Relaxed crystal structures

PdHfS2 (P3m1), relaxed in r2SCAN+rVV10:
{"group": "P3m1", "cell": {"a": 3.807, "c": 6.053}, "sites": [["Hf", "1a", 0, 0, 0], ["S", "1b", "1/3", "2/3", 0.2167], ["S", "1c", "2/3", "1/3", 0.7646], ["Pd", "1c", "2/3", "1/3", 0.3575]]}

La2Pd2S5 (P42/m), relaxed in r2SCAN+rVV10:
{"group": "P4_2/m", "cell": {"a": 7.778, "c": 6.582}, "sites": [["La", "4j", 0.2712, 0.1121, 0], ["Pd", "4j", 0.3225, 0.5928, 0], ["S", "8k", 0.2061, 0.4119, 0.2563], ["S", "2e", 0, 0, 0.25]]}

Pd2ThS4 (I41/a), relaxed in r2SCAN+rVV10:
{"group": "I4_1/a", "origin": 2, "cell": {"a": 6.832, "c": 12.001}, "sites": [["Th", "4b", 0, 0.25, 0.625], ["Pd", "8c", 0, 0, 0], ["S", "16f", 0.2973, 0.1071, 0.0739]]}

BaPdS2 (I41/amd), relaxed in r2SCAN+rVV10:
{"group": "I4_1/amd", "origin": 2, "cell": {"a": 7.426, "c": 13.287}, "sites": [["Ba", "8e", 0, 0.25, 0.2399], ["Pd", "8c", 0, 0, 0], ["S", "16g", 0.2329, 0.4829, 0.875]]}

SrPdS2 (I41/amd), relaxed in r2SCAN+rVV10:
{"group": "I4_1/amd", "origin": 2, "cell": {"a": 7.153, "c": 13.116}, "sites": [["Sr", "8e", 0, 0.25, 0.2367], ["Pd", "8c", 0, 0, 0], ["S", "16g", 0.2419, 0.4919, 0.875]]}

PdThS3 (Pnma), relaxed in r2SCAN+rVV10:
{"group": "Pnma", "cell": {"a": 8.099, "b": 8.386, "c": 6.089}, "sites": [["Th", "4c", 0.1236, 0.25, 0.9386], ["Pd", "4b", 0, 0, 0.5], ["S", "4c", 0.4353, 0.25, 0.1566], ["S", "8d", 0.3466, 0.0527, 0.6776]]}

SrPdS2 (I41/amd), relaxed in r2SCAN:
{"group": "I4_1/amd", "origin": 2, "cell": {"a": 7.199, "c": 13.139}, "sites": [["Sr", "8e", 0, 0.25, 0.2358], ["Pd", "8c", 0, 0, 0], ["S", "16g", 0.2413, 0.4913, 0.875]]}
